Relaxed point defects in V3GaC2 (P63/mmc)

Each is one defect in a periodic cell, named by the atoms that it adds and removes. Nearby atoms may have rearranged, and its site needn't be the most stable one. Unless it was free, the lattice is the bulk crystal's, which may come from another functional.

One interstitial O atom (C36Ga18OV54), relaxed in PBEsol with the lattice free:
109
Lattice="4.357 7.5465 0 4.357 -7.5465 0 0 0 -17.5229" pbc="T T T"
C 4.355 -4.196 -16.31
C 2.901 -1.677 -16.31
C 5.806 -1.679 -16.305
C 1.449 0.836 -16.313
C 4.352 0.836 -16.31
C 7.261 0.836 -16.31
C 2.901 3.35 -16.31
C 5.806 3.352 -16.311
C 4.355 5.869 -16.31
V 4.355 -5.872 -15.251
V 1.449 -0.839 -15.251
V 2.901 1.674 -15.251
V 2.902 -3.356 -15.248
V 5.806 -3.358 -15.246
V 4.353 -0.84 -15.246
V 7.26 -0.84 -15.246
V 5.806 1.675 -15.248
V 4.354 4.19 -15.248
Ga 5.806 -5.034 -13.153
Ga 4.353 -2.519 -13.153
Ga 2.901 -0.002 -13.153
Ga 5.806 0 -13.153
Ga 8.712 -0.002 -13.153
Ga 4.355 2.514 -13.153
Ga 7.258 2.514 -13.153
Ga 2.903 5.028 -13.153
Ga 5.806 5.028 -13.153
V 4.355 -5.872 -11.056
V 2.902 -3.356 -11.058
V 5.806 -3.358 -11.06
V 1.449 -0.839 -11.056
V 4.353 -0.84 -11.06
V 7.26 -0.84 -11.06
V 2.901 1.674 -11.056
V 5.806 1.675 -11.058
V 4.354 4.19 -11.058
C 4.355 -4.196 -9.996
C 2.901 -1.677 -9.996
C 5.806 -1.679 -10.001
C 1.449 0.836 -9.993
C 4.352 0.836 -9.996
C 7.261 0.836 -9.996
C 2.901 3.35 -9.996
C 5.806 3.352 -9.996
C 4.355 5.869 -9.996
V 5.806 -5.034 -8.771
V 4.354 -2.518 -8.782
V 7.259 -2.518 -8.782
V 2.901 -0.002 -8.771
V 5.806 -0.002 -8.782
V 8.712 -0.002 -8.771
V 4.354 2.513 -8.772
V 7.259 2.513 -8.772
V 5.806 5.029 -8.772
C 2.899 -3.358 -7.566
C 5.806 -3.353 -7.561
C 4.357 -0.842 -7.561
C 7.256 -0.842 -7.561
C 5.806 1.679 -7.566
C 4.357 4.188 -7.566
C 4.364 -5.877 -7.541
C 1.449 -0.83 -7.541
C 2.892 1.669 -7.541
V 4.346 -4.185 -6.504
V 2.906 -1.691 -6.504
V 5.806 -1.679 -6.487
V 1.449 0.836 -6.455
V 4.367 0.838 -6.504
V 7.246 0.838 -6.504
V 2.91 3.362 -6.504
V 5.806 3.352 -6.486
V 4.35 5.855 -6.504
Ga 2.916 -5.041 -4.392
Ga 5.806 -4.745 -4.392
Ga 1.449 -2.501 -4.392
Ga 4.33 -2.532 -4.392
Ga 3.151 -0.146 -4.392
Ga 8.461 -0.146 -4.392
Ga 5.806 0.026 -4.392
O 1.449 0.836 -4.392
Ga 4.34 2.505 -4.392
Ga 2.926 5.015 -4.392
V 4.346 -4.185 -2.279
V 2.906 -1.691 -2.279
V 5.806 -1.679 -2.296
V 1.449 0.836 -2.329
V 4.367 0.838 -2.279
V 7.246 0.838 -2.279
V 2.91 3.362 -2.279
V 5.806 3.352 -2.297
V 4.35 5.855 -2.279
C 4.364 -5.877 -1.243
C 2.899 -3.358 -1.218
C 5.806 -3.353 -1.223
C 1.449 -0.83 -1.243
C 4.357 -0.842 -1.223
C 7.256 -0.842 -1.223
C 2.892 1.669 -1.243
C 5.806 1.679 -1.218
C 4.357 4.188 -1.218
V 5.806 -5.034 -0.013
V 4.354 -2.518 -0.001
V 7.259 -2.518 -0.001
V 2.901 -0.002 -0.013
V 5.806 -0.002 -0.001
V 8.712 -0.002 -0.013
V 4.354 2.513 -0.011
V 7.259 2.513 -0.011
V 5.806 5.029 -0.011
